Relaxed structures: Fm-3m ErAs(100) on Fm-3m CaSe(100)

1 cell of ErAs(100) on 1 of CaSe(100), with [01-1] along [011]; the film is strained by +3.2% and +3.2% in the plane and −0.7% along its normal. The learned potential PET-MAD placed the film on the substrate, for up to three pairs of terminations. DFT then relaxed up to 6 Å on each side of the interface, with the rest of the substrate held and the rest of the film rigid, and the same atoms of each slab alone.

The interface (5 As, 7 Ca, 5 Er and 7 Se atoms), relaxed in r2SCAN+rVV10:
24
Lattice="4.1864 0 0 0 4.1864 0 0 0 46.08" pbc="T T F"
Se 2.094 2.092 6.902
Ca 0.001 4.185 7.014
Ca 2.094 2.093 9.867
Se 4.185 4.186 9.908
Ca 0 0 12.846
Se 2.093 2.093 12.846
Se 0 0 15.806
Ca 2.093 2.093 15.806
Ca 0 0 18.767
Se 2.093 2.093 18.767
Ca 2.094 2.092 21.721
Se 0.001 4.186 21.722
Se 2.095 2.092 24.686
Ca 0.002 4.185 24.678
Er 2.096 2.091 27.599
As 0.003 4.184 27.59
As 2.097 2.091 30.433
Er 0.004 4.184 30.433
Er 2.097 2.09 33.276
As 0.004 4.184 33.276
As 2.093 2.092 36.145
Er 0.003 4.186 36.18
Er 2.093 2.095 38.953
As 0.002 0 39.093

The strained slab of Fm-3m ErAs(100) alone (5 As and 5 Er atoms), relaxed in r2SCAN+rVV10:
10
Lattice="4.1864 0 0 0 4.1864 0 0 0 25.6" pbc="T T F"
As 0.011 4.178 7.059
Er 2.104 2.086 7.221
Er 0.011 4.178 9.94
As 2.104 2.085 9.974
Er 2.104 2.085 12.799
As 0.011 4.178 12.799
As 2.1 2.087 15.669
Er 0.01 4.181 15.703
Er 2.1 2.089 18.477
As 0.009 4.181 18.617
